Relaxed surfaces of Th25P32Ba5La (P2/m)

Miller indices refer to the conventional cell with roughly a = 7.3 Å, b = 4.2 Å, c = 55.7 Å, beta = 92.5°. A slab's termination, or an adsorbate's site, needn't be the most stable one. Unless it was free, the lattice is the bulk crystal's, which may come from another functional.

A (001) slab with Ba8La2P24Th16 beyond the crystal's formula (18 Ba, 4 La, 88 P and 66 Th atoms), relaxed in r2SCAN:
176
Lattice="7.285 0 0 0 8.4089 0 0 0 93.0872" pbc="T T F"
Ba 4.985 0 8.145
Ba 1.301 2.165 8.166
Ba 1.301 6.244 8.166
P 2.531 0 10.003
P 6.182 2.082 10.051
P 2.508 4.204 10.071
P 6.182 6.326 10.051
Th 0.111 0 11.691
Th 3.754 2.117 11.651
Th 0.07 4.204 11.668
Th 3.754 6.292 11.651
P 4.937 0 13.353
P 1.336 2.106 13.37
P 4.936 4.204 13.358
P 1.336 6.302 13.37
Th 6.171 2.105 15.025
Th 6.171 6.304 15.025
Th 2.533 0 15.075
Th 2.53 4.204 15.07
P 0.031 0 16.632
P 0.026 4.204 16.638
P 3.816 2.101 16.722
P 3.816 6.308 16.722
La 4.961 0 18.64
Ba 1.317 2.102 18.636
La 4.959 4.204 18.642
Ba 1.317 6.307 18.636
P 6.105 2.102 20.546
P 6.105 6.306 20.546
P 2.606 0 20.633
P 2.605 4.204 20.633
Th 0.103 0 22.189
Th 3.749 2.102 22.234
Th 0.102 4.204 22.19
Th 3.749 6.307 22.234
P 4.979 0 23.922
P 1.304 2.102 23.904
P 4.979 4.204 23.922
P 1.304 6.307 23.904
Th 2.532 0 25.625
Th 6.18 2.102 25.635
Th 2.532 4.204 25.625
Th 6.18 6.307 25.635
P 0.109 0 27.209
P 3.746 2.102 27.205
P 0.109 4.204 27.208
P 3.746 6.307 27.205
Ba 4.962 0 29.369
Ba 1.322 2.102 29.372
Ba 4.962 4.204 29.369
Ba 1.322 6.307 29.372
P 0.106 0 31.527
P 3.747 2.102 31.529
P 0.106 4.204 31.527
P 3.747 6.307 31.529
Th 2.534 0 33.112
Th 6.177 2.102 33.111
Th 2.534 4.204 33.112
Th 6.177 6.307 33.111
P 4.962 0 34.81
P 1.317 2.102 34.812
P 4.962 4.204 34.81
P 1.317 6.307 34.812
Th 0.1 0 36.507
Th 3.75 2.102 36.504
Th 0.1 4.204 36.507
Th 3.75 6.307 36.504
P 2.532 0 38.161
P 6.17 2.102 38.169
P 2.532 4.204 38.161
P 6.17 6.307 38.169
Th 4.952 0 39.827
Th 1.32 2.102 39.815
Th 4.952 4.204 39.827
Th 1.32 6.307 39.815
P 0.143 0 41.501
P 3.704 2.102 41.531
P 0.143 4.204 41.501
P 3.704 6.307 41.531
Th 6.139 2.102 43.156
Th 6.139 6.307 43.156
Th 2.552 0 43.302
Th 2.552 4.204 43.302
P 5.041 0 44.713
P 5.041 4.204 44.713
P 1.22 2.102 44.867
P 1.22 6.307 44.867
Th 0 0 46.544
Th 0 4.204 46.544
P 6.065 2.102 48.22
P 6.065 6.307 48.22
P 2.244 0 48.374
P 2.244 4.204 48.374
Th 4.733 0 49.785
Th 4.733 4.204 49.785
Th 1.146 2.102 49.931
Th 1.146 6.307 49.931
P 7.142 0 51.586
P 3.581 2.102 51.556
P 7.142 4.204 51.586
P 3.581 6.307 51.556
Th 2.333 0 53.26
Th 5.965 2.102 53.272
Th 2.333 4.204 53.26
Th 5.965 6.307 53.272
P 4.753 0 54.926
P 1.115 2.102 54.919
P 4.753 4.204 54.926
P 1.115 6.307 54.919
Th 7.185 0 56.581
Th 3.535 2.102 56.583
Th 7.185 4.204 56.581
Th 3.535 6.307 56.583
P 2.323 0 58.277
P 5.968 2.102 58.276
P 2.323 4.204 58.277
P 5.968 6.307 58.276
Th 4.75 0 59.975
Th 1.108 2.102 59.976
Th 4.751 4.204 59.975
Th 1.108 6.307 59.976
P 7.179 0 61.56
P 3.538 2.102 61.558
P 7.179 4.204 61.56
P 3.538 6.307 61.558
Ba 2.323 0 63.718
Ba 5.963 2.102 63.715
Ba 2.323 4.204 63.718
Ba 5.963 6.307 63.715
P 7.176 0 65.878
P 3.539 2.102 65.883
P 7.176 4.204 65.879
P 3.539 6.307 65.883
Th 4.753 0 67.462
Th 1.105 2.102 67.452
Th 4.753 4.204 67.462
Th 1.105 6.307 67.452
P 2.306 0 69.165
P 5.981 2.102 69.183
P 2.306 4.204 69.165
P 5.981 6.307 69.183
Th 7.182 0 70.898
Th 3.536 2.102 70.853
Th 7.183 4.204 70.897
Th 3.536 6.307 70.853
P 4.679 0 72.454
P 1.18 2.102 72.541
P 4.68 4.204 72.454
P 1.18 6.306 72.541
La 2.324 0 74.447
La 2.326 4.204 74.446
Ba 5.968 2.102 74.451
Ba 5.968 6.307 74.451
P 3.468 2.101 76.365
P 7.259 4.204 76.449
P 3.468 6.308 76.365
P 7.254 0 76.456
Th 4.752 0 78.012
Th 4.755 4.204 78.017
Th 1.114 2.105 78.063
Th 1.114 6.304 78.063
P 2.348 0 79.734
P 5.949 2.106 79.717
P 2.349 4.204 79.73
P 5.949 6.302 79.717
Th 7.174 0 81.396
Th 3.53 2.117 81.437
Th 7.215 4.204 81.419
Th 3.53 6.292 81.437
P 1.103 2.082 83.036
P 4.777 4.204 83.016
P 1.103 6.326 83.036
P 4.754 0 83.084
Ba 2.3 0 84.943
Ba 5.984 2.165 84.921
Ba 5.984 6.244 84.921

A (001) slab with Ba3LaP12Th8 beyond the crystal's formula (8 Ba, 2 La, 44 P and 33 Th atoms), relaxed in r2SCAN:
87
Lattice="4.2045 0 0 0 7.285 0 0 0 93.0872" pbc="T T F"
Ba 2.102 1.238 8.212
P 0 2.484 10.014
P 2.102 6.208 10.134
Th 2.102 3.764 11.582
Th 0 0.072 11.666
P 0 4.918 13.342
P 2.102 1.353 13.373
Th 2.102 6.163 15.03
Th 0 2.533 15.083
P 0 0.024 16.634
P 2.102 3.812 16.724
Ba 2.102 1.315 18.631
La 0 4.961 18.633
P 2.102 6.104 20.548
P 0 2.604 20.635
Th 0 0.101 22.192
Th 2.102 3.747 22.236
P 2.102 1.303 23.905
P 0 4.978 23.923
Th 0 2.53 25.627
Th 2.102 6.179 25.638
P 0 0.108 27.211
P 2.102 3.745 27.207
Ba 2.102 1.32 29.375
Ba 0 4.96 29.372
P 0 0.104 31.53
P 2.102 3.746 31.531
Th 0 2.532 33.115
Th 2.102 6.175 33.114
P 2.102 1.316 34.814
P 0 4.961 34.812
Th 0 0.098 36.509
Th 2.102 3.749 36.507
P 0 2.531 38.163
P 2.102 6.169 38.171
Th 2.102 1.32 39.816
Th 0 4.952 39.827
P 0 0.143 41.503
P 2.102 3.704 41.532
Th 2.102 6.139 43.157
Th 0 2.552 43.305
P 0 5.04 44.714
P 2.102 1.219 44.867
Th 0 0 46.544
P 2.102 6.066 48.221
P 0 2.245 48.373
Th 0 4.733 49.783
Th 2.102 1.146 49.93
P 2.102 3.581 51.555
P 0 7.142 51.585
Th 0 2.333 53.26
Th 2.102 5.965 53.271
P 2.102 1.116 54.917
P 0 4.754 54.924
Th 2.102 3.535 56.581
Th 0 7.187 56.578
P 0 2.324 58.275
P 2.102 5.969 58.273
Th 2.102 1.11 59.973
Th 0 4.753 59.972
P 2.102 3.539 61.556
P 0 7.18 61.557
Ba 0 2.325 63.715
Ba 2.102 5.965 63.712
P 2.102 3.54 65.88
P 0 7.177 65.876
Th 2.102 1.106 67.449
Th 0 4.755 67.46
P 0 2.307 69.164
P 2.102 5.982 69.182
Th 2.102 3.538 70.852
Th 0 7.184 70.895
P 2.102 1.181 72.539
P 0 4.681 72.452
La 0 2.324 74.454
Ba 2.102 5.97 74.456
P 2.102 3.473 76.363
P 0 7.261 76.453
Th 0 4.752 78.005
Th 2.102 1.122 78.057
P 0 2.367 79.745
P 2.102 5.932 79.714
Th 0 7.213 81.421
Th 2.102 3.521 81.505
P 2.102 1.077 82.953
P 0 4.801 83.073
Ba 2.102 6.047 84.875

A (001) slab with Ba5LaP12Th8 beyond the crystal's formula (10 Ba, 2 La, 44 P and 33 Th atoms), relaxed in r2SCAN:
89
Lattice="4.2045 0 0 0 7.285 0 0 0 93.0872" pbc="T T F"
Ba 2.102 1.31 8.108
Ba 0 4.955 8.115
P 0 2.521 10.03
P 2.102 6.17 10.035
Th 0 0.099 11.677
Th 2.102 3.737 11.667
P 2.102 1.328 13.376
P 0 4.937 13.357
Th 2.102 6.167 15.027
Th 0 2.53 15.075
P 0 0.027 16.631
P 2.102 3.812 16.719
Ba 2.102 1.314 18.637
La 0 4.957 18.641
P 2.102 6.103 20.547
P 0 2.602 20.633
Th 0 0.099 22.187
Th 2.102 3.746 22.233
P 2.102 1.301 23.904
P 0 4.976 23.922
Th 0 2.529 25.626
Th 2.102 6.177 25.636
P 0 0.106 27.209
P 2.102 3.742 27.206
Ba 2.102 1.318 29.374
Ba 0 4.958 29.371
P 0 0.103 31.529
P 2.102 3.744 31.53
Th 0 2.53 33.114
Th 2.102 6.173 33.114
P 2.102 1.314 34.813
P 0 4.959 34.812
Th 0 0.096 36.509
Th 2.102 3.748 36.506
P 0 2.529 38.163
P 2.102 6.167 38.17
Th 2.102 1.318 39.816
Th 0 4.95 39.827
P 0 0.14 41.502
P 2.102 3.702 41.532
Th 2.102 6.137 43.158
Th 0 2.55 43.304
P 0 5.038 44.715
P 2.102 1.217 44.866
Th 0 0 46.544
P 2.102 6.068 48.221
P 0 2.247 48.372
Th 0 4.735 49.783
Th 2.102 1.148 49.93
P 2.102 3.583 51.555
P 0 7.145 51.585
Th 0 2.335 53.26
Th 2.102 5.967 53.271
P 2.102 1.118 54.917
P 0 4.756 54.925
Th 2.102 3.537 56.581
Th 0 7.189 56.578
P 0 2.326 58.276
P 2.102 5.971 58.274
Th 2.102 1.112 59.974
Th 0 4.755 59.973
P 2.102 3.541 61.557
P 0 7.182 61.558
Ba 0 2.326 63.716
Ba 2.102 5.967 63.713
P 2.102 3.542 65.882
P 0 7.179 65.878
Th 2.102 1.108 67.451
Th 0 4.756 67.461
P 0 2.309 69.165
P 2.102 5.984 69.183
Th 2.102 3.539 70.855
Th 0 7.186 70.9
P 2.102 1.182 72.54
P 0 4.683 72.455
La 0 2.328 74.446
Ba 2.102 5.971 74.45
P 2.102 3.473 76.368
P 0 7.258 76.456
Th 0 4.755 78.012
Th 2.102 1.118 78.06
P 0 2.348 79.73
P 2.102 5.957 79.711
Th 2.102 3.548 81.421
Th 0 7.186 81.41
P 2.102 1.115 83.052
P 0 4.764 83.057
Ba 0 2.33 84.972
Ba 2.102 5.975 84.979

A (001) slab (10 Ba, 2 La, 64 P and 50 Th atoms), relaxed in r2SCAN:
126
Lattice="7.285 0 0 0 8.4089 0 0 0 71.6085" pbc="T T F"
Th 7.208 0 8.262
P 2.214 0 9.599
P 6.025 1.975 9.58
P 6.025 6.434 9.58
P 2.345 4.204 9.822
Th 4.764 4.204 11.114
Th 4.701 0 11.271
Th 1.153 2.157 11.257
Th 1.153 6.252 11.257
P 7.176 0 12.933
P 3.571 2.122 12.919
P 7.144 4.204 12.928
P 3.571 6.287 12.919
Th 2.328 0 14.608
Th 5.971 2.097 14.615
Th 2.339 4.204 14.607
Th 5.971 6.312 14.615
P 4.754 0 16.274
P 1.115 2.104 16.272
P 4.762 4.204 16.278
P 1.115 6.305 16.272
Th 7.189 0 17.933
Th 3.539 2.098 17.936
Th 7.187 4.204 17.936
Th 3.539 6.311 17.936
P 2.327 0 19.629
P 5.971 2.102 19.626
P 2.33 4.204 19.626
P 5.971 6.307 19.626
Th 4.756 0 21.324
Th 1.112 2.102 21.325
Th 4.756 4.204 21.328
Th 1.112 6.307 21.325
P 7.184 0 22.912
P 3.542 2.102 22.909
P 7.184 4.204 22.911
P 3.542 6.306 22.909
Ba 2.328 0 25.069
Ba 5.968 2.102 25.066
Ba 2.328 4.204 25.07
Ba 5.968 6.307 25.066
P 7.18 0 27.23
P 3.543 2.102 27.234
P 7.18 4.204 27.23
P 3.543 6.307 27.234
Th 4.758 0 28.814
Th 1.109 2.102 28.804
Th 4.758 4.204 28.814
Th 1.109 6.307 28.804
P 2.31 0 30.517
P 5.985 2.102 30.535
P 2.31 4.204 30.517
P 5.985 6.307 30.535
Th 7.186 0 32.249
Th 3.54 2.102 32.204
Th 7.186 4.204 32.249
Th 3.54 6.307 32.204
P 4.684 0 33.805
P 4.684 4.204 33.805
P 1.184 2.102 33.893
P 1.184 6.307 33.893
La 2.328 0 35.804
Ba 5.97 2.102 35.804
La 2.327 4.204 35.804
Ba 5.97 6.307 35.804
P 3.471 2.102 37.716
P 3.471 6.307 37.716
P 7.256 0 37.804
P 7.256 4.204 37.804
Th 4.754 0 39.359
Th 1.115 2.102 39.404
Th 4.754 4.204 39.359
Th 1.115 6.307 39.404
P 2.345 0 41.092
P 5.955 2.102 41.073
P 2.345 4.204 41.092
P 5.955 6.307 41.073
Th 7.182 0 42.795
Th 3.546 2.102 42.805
Th 7.182 4.204 42.794
Th 3.546 6.307 42.805
P 4.76 0 44.379
P 1.112 2.102 44.375
P 4.76 4.204 44.378
P 1.112 6.307 44.375
Ba 2.327 0 46.539
Ba 5.972 2.102 46.543
Ba 2.327 4.204 46.54
Ba 5.972 6.306 46.543
P 4.756 0 48.698
P 1.113 2.102 48.699
P 4.756 4.204 48.697
P 1.113 6.307 48.699
Th 7.184 0 50.28
Th 3.543 2.103 50.283
Th 7.184 4.204 50.284
Th 3.543 6.306 50.283
P 2.325 0 51.983
P 5.969 2.102 51.983
P 2.328 4.204 51.979
P 5.969 6.307 51.983
Th 4.753 0 53.672
Th 1.116 2.107 53.672
Th 4.751 4.204 53.676
Th 1.116 6.302 53.672
P 7.178 0 55.33
P 3.54 2.101 55.337
P 7.186 4.204 55.334
P 3.54 6.308 55.337
Th 2.316 0 57.001
Th 5.969 2.108 56.993
Th 2.327 4.204 57.001
Th 5.969 6.301 56.993
P 4.796 0 58.681
P 1.084 2.083 58.689
P 4.764 4.204 58.675
P 1.084 6.326 58.689
Th 7.239 4.204 60.338
Th 3.502 2.048 60.352
Th 3.502 6.361 60.352
Th 7.176 0 60.494
P 2.31 0 61.786
P 5.915 2.23 62.028
P 2.441 4.204 62.009
P 5.915 6.179 62.028
Th 4.732 4.204 63.347

A (001) slab with Ba4La2P24Th16 beyond the crystal's formula (14 Ba, 4 La, 88 P and 66 Th atoms), relaxed in r2SCAN:
172
Lattice="7.285 0 0 0 8.4089 0 0 0 93.0872" pbc="T T F"
Ba 1.273 2.102 8.19
P 2.488 0.064 10.085
P 6.22 2.102 10.117
P 2.488 4.14 10.085
P 6.169 6.307 10.201
Th 3.72 6.307 11.436
Th 3.768 2.102 11.542
Th 0.083 4.232 11.573
Th 0.083 8.381 11.573
P 4.914 4.213 13.347
P 4.914 8.4 13.347
P 1.338 2.102 13.392
P 1.354 6.307 13.377
Th 6.166 2.102 15.044
Th 6.158 6.307 15.047
Th 2.53 4.206 15.097
Th 2.53 8.407 15.097
P 0.023 0 16.628
P 0.023 4.204 16.628
P 3.81 2.102 16.72
P 3.811 6.307 16.724
Ba 1.311 2.102 18.637
La 4.954 4.206 18.632
Ba 1.312 6.307 18.634
La 4.954 8.408 18.632
P 6.101 2.102 20.55
P 6.101 6.307 20.55
P 2.6 0 20.635
P 2.6 4.204 20.635
Th 0.099 0 22.187
Th 3.745 2.102 22.232
Th 0.099 4.205 22.187
Th 3.745 6.307 22.232
P 4.975 0 23.922
P 1.298 2.102 23.903
P 4.975 4.204 23.922
P 1.299 6.307 23.903
Th 2.527 0 25.627
Th 6.175 2.102 25.637
Th 2.527 4.205 25.627
Th 6.175 6.307 25.636
P 0.106 0 27.21
P 3.742 2.102 27.206
P 0.106 4.204 27.21
P 3.741 6.307 27.207
Ba 4.958 0 29.369
Ba 1.318 2.102 29.372
Ba 4.958 4.205 29.369
Ba 1.318 6.307 29.372
P 0.103 0 31.529
P 3.744 2.102 31.531
P 0.103 4.204 31.529
P 3.744 6.307 31.531
Th 2.532 0 33.113
Th 6.174 2.102 33.112
Th 2.532 4.204 33.113
Th 6.174 6.307 33.112
P 4.96 0 34.811
P 1.315 2.102 34.813
P 4.96 4.204 34.811
P 1.315 6.307 34.813
Th 0.098 0 36.508
Th 3.748 2.102 36.506
Th 0.098 4.204 36.508
Th 3.748 6.307 36.506
P 2.531 0 38.163
P 6.168 2.102 38.17
P 2.531 4.204 38.163
P 6.169 6.307 38.17
Th 4.951 0 39.828
Th 1.319 2.102 39.817
Th 4.951 4.204 39.828
Th 1.319 6.307 39.817
P 0.142 0 41.503
P 3.704 2.102 41.532
P 0.142 4.204 41.503
P 3.704 6.307 41.532
Th 6.138 2.102 43.157
Th 6.138 6.307 43.157
Th 2.552 0 43.303
Th 2.552 4.204 43.303
P 5.041 0 44.714
P 5.041 4.204 44.714
P 1.22 2.102 44.867
P 1.22 6.307 44.867
Th 0 0 46.544
Th 0 4.204 46.544
P 6.065 2.102 48.22
P 6.065 6.307 48.22
P 2.244 0 48.373
P 2.244 4.204 48.373
Th 4.733 0 49.784
Th 4.733 4.204 49.784
Th 1.147 2.102 49.93
Th 1.147 6.307 49.93
P 7.143 0 51.585
P 3.581 2.102 51.555
P 7.143 4.204 51.585
P 3.581 6.307 51.555
Th 2.334 0 53.259
Th 5.966 2.102 53.271
Th 2.334 4.204 53.259
Th 5.966 6.307 53.271
P 4.754 0 54.924
P 1.116 2.102 54.917
P 4.754 4.204 54.924
P 1.116 6.307 54.917
Th 7.187 0 56.579
Th 3.537 2.102 56.581
Th 7.187 4.204 56.579
Th 3.537 6.307 56.581
P 2.325 0 58.276
P 5.97 2.102 58.274
P 2.325 4.204 58.276
P 5.97 6.307 58.274
Th 4.753 0 59.974
Th 1.111 2.102 59.975
Th 4.753 4.205 59.974
Th 1.111 6.307 59.975
P 7.182 0 61.558
P 3.541 2.102 61.556
P 7.182 4.204 61.558
P 3.541 6.307 61.557
Ba 2.327 0 63.718
Ba 5.967 2.102 63.715
Ba 2.327 4.204 63.718
Ba 5.967 6.307 63.715
P 7.179 0 65.877
P 3.544 2.102 65.881
P 7.179 4.204 65.877
P 3.543 6.307 65.881
Th 4.758 0 67.46
Th 1.11 2.102 67.451
Th 4.758 4.204 67.46
Th 1.11 6.307 67.45
P 2.31 0 69.165
P 5.986 2.102 69.184
P 2.31 4.205 69.165
P 5.987 6.307 69.184
Th 7.186 0 70.9
Th 3.54 2.102 70.855
Th 7.186 4.204 70.9
Th 3.54 6.307 70.855
P 4.685 0 72.453
P 1.184 2.102 72.537
P 4.685 4.204 72.453
P 1.184 6.307 72.538
La 2.331 0.001 74.456
Ba 5.973 2.102 74.453
La 2.331 4.203 74.456
Ba 5.974 6.307 74.45
P 3.474 2.102 76.364
P 3.475 6.307 76.368
P 7.262 0 76.459
P 7.262 4.205 76.459
Th 4.755 0.002 77.99
Th 1.127 2.102 78.04
Th 4.755 4.203 77.99
Th 1.119 6.307 78.043
P 2.371 0.009 79.74
P 5.931 2.102 79.71
P 2.371 4.196 79.74
P 5.947 6.307 79.695
Th 7.202 0.028 81.515
Th 7.202 4.177 81.515
Th 3.517 6.307 81.546
Th 3.565 2.102 81.651
P 1.116 2.102 82.887
P 4.797 4.269 83.002
P 1.065 6.307 82.97
P 4.797 8.344 83.002
Ba 6.012 6.307 84.897
